Relaxed crystal structures

PtGa2SiS6 (R-3m), relaxed in r2SCAN+rVV10:
{"group": "R-3m", "cell": {"a": 3.552, "c": 53.624}, "sites": [["Pt", "3a", 0, 0, 0], ["Ga", "6c", 0, 0, 0.2667], ["Si", "3b", 0, 0, 0.5], ["S", "6c", 0, 0, 0.19], ["S", "6c", 0, 0, 0.3085], ["S", "6c", 0, 0, 0.4194]]}

PtGa2SiS6 (P-4), relaxed in r2SCAN+rVV10:
{"group": "P-4", "cell": {"a": 4.971, "c": 17.23}, "sites": [["Ga", "1a", 0, 0, 0], ["Ga", "1c", 0.5, 0.5, 0], ["Pt", "2g", 0.5, 0, 0.172], ["Ga", "2e", 0, 0, 0.3433], ["Si", "2f", 0.5, 0.5, 0.3413], ["S", "4h", 0.2514, 0.7505, 0.0826], ["S", "4h", 0.256, 0.7361, 0.2599], ["S", "4h", 0.2596, 0.2717, 0.4166]]}

PtGa2SiS6 (P42/m), relaxed in r2SCAN+rVV10:
{"group": "P4_2/m", "cell": {"a": 5.143, "c": 30.486}, "sites": [["Pt", "2c", 0, 0.5, 0], ["Pt", "2d", 0, 0.5, 0.5], ["Ga", "2e", 0, 0, 0.25], ["Ga", "2f", 0.5, 0.5, 0.25], ["Ga", "4i", 0.5, 0, 0.1577], ["Si", "4g", 0, 0, 0.084], ["S", "8k", 0.243, 0.7396, 0.2048], ["S", "8k", 0.2272, 0.2605, 0.1227], ["S", "8k", 0.2559, 0.7435, 0.0486]]}

PtGa2S4 (C2/m), no spin, relaxed in r2SCAN+rVV10:
{"group": "C2/m", "cell": {"a": 25.527, "b": 3.583, "c": 6.287, "beta": 98.14}, "sites": [["Pt", "4i", 0.3054, 0, 0.1469], ["Ga", "4i", 0.3977, 0, 0.1092], ["Ga", "4i", 0.8934, 0, 0.5625], ["S", "4i", 0.7976, 0, 0.8975], ["S", "4i", 0.8085, 0, 0.3989], ["S", "4i", 0.9448, 0, 0.2799], ["S", "4i", 0.426, 0, 0.7685]]}

PtGa2SiS6 (P-1), relaxed in r2SCAN+rVV10:
{"group": "P-1", "cell": {"a": 6.212, "b": 7.205, "c": 18.974, "alpha": 89.28, "beta": 86.22, "gamma": 89.95}, "sites": [["Pt", "2i", 0.102, 0.3723, 0.0737], ["Pt", "2i", 0.1018, 0.8725, 0.074], ["Ga", "2i", 0.9861, 0.3673, 0.1969], ["Ga", "2i", 0.9867, 0.8691, 0.1976], ["Ga", "2i", 0.4446, 0.1192, 0.1906], ["Ga", "2i", 0.4452, 0.6182, 0.1911], ["Si", "2i", 0.4176, 0.1397, 0.542], ["Si", "2i", 0.9169, 0.3589, 0.5427], ["S", "2i", 0.8576, 0.123, 0.0636], ["S", "2i", 0.8575, 0.6228, 0.064], ["S", "2i", 0.3522, 0.1221, 0.0775], ["S", "2i", 0.3521, 0.6222, 0.0779], ["S", "2i", 0.1185, 0.1168, 0.26], ["S", "2i", 0.1164, 0.6149, 0.2592], ["S", "2i", 0.6206, 0.3667, 0.236], ["S", "2i", 0.6201, 0.8678, 0.2356], ["S", "2i", 0.587, 0.3633, 0.5863], ["S", "2i", 0.0892, 0.1314, 0.5857], ["S", "2i", 0.5456, 0.8761, 0.5705], ["S", "2i", 0.0473, 0.6204, 0.5699]]}

PtGa2SiS6 (Pmn21), relaxed in r2SCAN+rVV10:
{"group": "Pmn2_1", "cell": {"a": 3.487, "b": 5.934, "c": 21.175}, "sites": [["Pt", "2a", 0, 0.3052, 0.6686], ["Ga", "2a", 0, 0.6059, 0.0312], ["Ga", "2a", 0, 0.894, 0.4655], ["Si", "2a", 0, 0.7581, 0.3074], ["S", "2a", 0, 0.9982, 0.0296], ["S", "2a", 0, 0.5022, 0.4675], ["S", "2a", 0, 0.4766, 0.13], ["S", "2a", 0, 0.9088, 0.2138], ["S", "2a", 0, 0.0385, 0.3687], ["S", "2a", 0, 0.4601, 0.8207]]}

PtGa2SiS6 (C2/m), relaxed in r2SCAN+rVV10:
{"group": "C2/m", "cell": {"a": 35.144, "b": 3.46, "c": 6.461, "beta": 92.91}, "sites": [["Pt", "4i", 0.3578, 0, 0.6962], ["Ga", "4i", 0.425, 0, 0.804], ["Ga", "4i", 0.9241, 0, 0.3557], ["Si", "4i", 0.7829, 0, 0.8869], ["S", "4i", 0.849, 0, 0.9343], ["S", "4i", 0.8623, 0, 0.4444], ["S", "4i", 0.9606, 0, 0.6701], ["S", "4i", 0.446, 0, 0.1639], ["S", "4i", 0.2815, 0, 0.1369], ["S", "4i", 0.2871, 0, 0.6488]]}

PtGa2SiS6 (P21/c), relaxed in r2SCAN+rVV10:
{"group": "P2_1/c", "cell": {"a": 19.17, "b": 8.221, "c": 6.003, "beta": 103.31}, "sites": [["Pt", "4e", 0.3375, -0.0006, 0.1047], ["Ga", "4e", 0.2827, 0.1423, 0.5413], ["Ga", "4e", 0.3918, 0.8594, 0.6689], ["Si", "4e", 0.0363, 0.1361, 0.9477], ["S", "4e", 0.2341, 0.1277, 0.156], ["S", "4e", 0.4411, 0.8686, 0.0538], ["S", "4e", 0.3974, 0.0947, 0.4687], ["S", "4e", 0.2771, 0.9061, 0.7388], ["S", "4e", 0.0751, 0.3502, 0.1383], ["S", "4e", 0.0759, 0.9057, 0.0916]]}

PtGa2SiS6 (C2/c), relaxed in r2SCAN+rVV10:
{"group": "C2/c", "cell": {"a": 7.349, "b": 9.319, "c": 13.406, "beta": 105.13}, "sites": [["Pt", "4a", 0, 0, 0], ["Si", "4e", 0, 0.9597, 0.25], ["Ga", "8f", 0.2022, 0.7065, 0.1025], ["S", "8f", 0.9253, 0.8282, 0.1099], ["S", "8f", 0.3159, 0.9182, 0.0474], ["S", "8f", 0.7631, 0.0851, 0.2514]]}

PtGa2SiS6 (P-1), relaxed in r2SCAN+rVV10:
{"group": "P-1", "cell": {"a": 6.21, "b": 7.206, "c": 37.901, "alpha": 86.91, "beta": 87.18, "gamma": 89.97}, "sites": [["Pt", "2i", 0.9165, 0.442, 0.2042], ["Pt", "2i", 0.9164, 0.942, 0.2043], ["Pt", "2i", 0.7056, 0.7131, 0.1303], ["Pt", "2i", 0.7057, 0.2131, 0.1302], ["Ga", "2i", 0.807, 0.4235, 0.2659], ["Ga", "2i", 0.8076, 0.9252, 0.2662], ["Ga", "2i", 0.8149, 0.7306, 0.0685], ["Ga", "2i", 0.8149, 0.2306, 0.0685], ["Ga", "2i", 0.2651, 0.1761, 0.2628], ["Ga", "2i", 0.2656, 0.675, 0.263], ["Ga", "2i", 0.3577, 0.9798, 0.0715], ["Ga", "2i", 0.3576, 0.4798, 0.0715], ["Si", "2i", 0.2563, 0.1575, 0.4394], ["Si", "2i", 0.4161, 0.8891, 0.3968], ["Si", "2i", 0.7562, 0.3781, 0.4393], ["Si", "2i", 0.9167, 0.6693, 0.3963], ["S", "2i", 0.6716, 0.1935, 0.1991], ["S", "2i", 0.6716, 0.6936, 0.1992], ["S", "2i", 0.9504, 0.9615, 0.1354], ["S", "2i", 0.9506, 0.4617, 0.1353], ["S", "2i", 0.1669, 0.1914, 0.2061], ["S", "2i", 0.167, 0.6913, 0.2063], ["S", "2i", 0.4553, 0.9638, 0.1282], ["S", "2i", 0.4554, 0.4637, 0.1282], ["S", "2i", 0.9426, 0.1662, 0.2975], ["S", "2i", 0.9403, 0.6644, 0.2971], ["S", "2i", 0.682, 0.9895, 0.037], ["S", "2i", 0.6819, 0.4896, 0.037], ["S", "2i", 0.4434, 0.4187, 0.2855], ["S", "2i", 0.4429, 0.9199, 0.2852], ["S", "2i", 0.179, 0.7362, 0.0494], ["S", "2i", 0.1791, 0.2361, 0.0494], ["S", "2i", 0.4298, 0.3756, 0.4616], ["S", "2i", 0.2444, 0.6707, 0.3744], ["S", "2i", 0.9298, 0.1477, 0.4617], ["S", "2i", 0.7422, 0.9014, 0.3747], ["S", "2i", 0.3867, 0.8906, 0.4531], ["S", "2i", 0.2851, 0.156, 0.383], ["S", "2i", 0.888, 0.6372, 0.4526], ["S", "2i", 0.7851, 0.41, 0.3829]]}

PtGa2SiS6 (P-1), relaxed in HSE06+D3:
{"group": "P-1", "cell": {"a": 6.145, "b": 7.146, "c": 18.427, "alpha": 89.42, "beta": 85.34, "gamma": 89.95}, "sites": [["Pt", "2i", 0.1121, 0.3729, 0.0725], ["Pt", "2i", 0.1119, 0.873, 0.073], ["Ga", "2i", 0.9956, 0.3682, 0.1996], ["Ga", "2i", 0.9965, 0.8706, 0.2004], ["Ga", "2i", 0.4617, 0.1207, 0.1881], ["Ga", "2i", 0.4631, 0.6194, 0.1885], ["Si", "2i", 0.4118, 0.1406, 0.5425], ["Si", "2i", 0.9104, 0.3592, 0.5436], ["S", "2i", 0.8649, 0.1233, 0.0687], ["S", "2i", 0.8647, 0.6232, 0.0691], ["S", "2i", 0.3624, 0.1227, 0.0735], ["S", "2i", 0.3624, 0.6228, 0.0739], ["S", "2i", 0.132, 0.1187, 0.2621], ["S", "2i", 0.1298, 0.6164, 0.261], ["S", "2i", 0.628, 0.3681, 0.2386], ["S", "2i", 0.6276, 0.8695, 0.2379], ["S", "2i", 0.5758, 0.3684, 0.5872], ["S", "2i", 0.0788, 0.1276, 0.5863], ["S", "2i", 0.5417, 0.8779, 0.5728], ["S", "2i", 0.0452, 0.6196, 0.5719]]}

PtGa2SiS6 (P42/m), relaxed in HSE06+D3:
{"group": "P4_2/m", "cell": {"a": 5.097, "c": 30.177}, "sites": [["Pt", "2c", 0, 0.5, 0], ["Pt", "2d", 0, 0.5, 0.5], ["Ga", "2e", 0, 0, 0.25], ["Ga", "2f", 0.5, 0.5, 0.25], ["Ga", "4i", 0.5, 0, 0.1573], ["Si", "4g", 0, 0, 0.084], ["S", "8k", 0.241, 0.7378, 0.2044], ["S", "8k", 0.226, 0.264, 0.1226], ["S", "8k", 0.2574, 0.7426, 0.0488]]}

PtGa2SiS6 (P21/c), relaxed in r2SCAN+rVV10:
{"group": "P2_1/c", "cell": {"a": 9.381, "b": 6.92, "c": 12.83, "beta": 95.75}, "sites": [["Pt", "4e", 0.0495, 0.1309, 0.139], ["Ga", "4e", 0.0343, 0.6293, 0.1791], ["Ga", "4e", 0.3042, 0.1204, 0.8378], ["Si", "4e", 0.3028, 0.6199, 0.8381], ["S", "4e", 0.0985, 0.1268, 0.9222], ["S", "4e", 0.1122, 0.623, 0.9203], ["S", "4e", 0.2104, 0.1124, 0.6671], ["S", "4e", 0.2222, 0.617, 0.6737], ["S", "4e", 0.4311, 0.1167, 0.3881], ["S", "4e", 0.4373, 0.643, 0.3778]]}

PtGa2SiS6 (P21/c), relaxed in HSE06+D3:
{"group": "P2_1/c", "cell": {"a": 9.154, "b": 6.875, "c": 12.562, "beta": 95.25}, "sites": [["Pt", "4e", 0.0519, 0.1316, 0.1362], ["Ga", "4e", 0.0357, 0.6297, 0.1784], ["Ga", "4e", 0.3104, 0.1199, 0.8375], ["Si", "4e", 0.3067, 0.6196, 0.8381], ["S", "4e", 0.0994, 0.1264, 0.9232], ["S", "4e", 0.1123, 0.6219, 0.9218], ["S", "4e", 0.2148, 0.1109, 0.6648], ["S", "4e", 0.2263, 0.6174, 0.6715], ["S", "4e", 0.4381, 0.1162, 0.3887], ["S", "4e", 0.444, 0.6443, 0.3803]]}
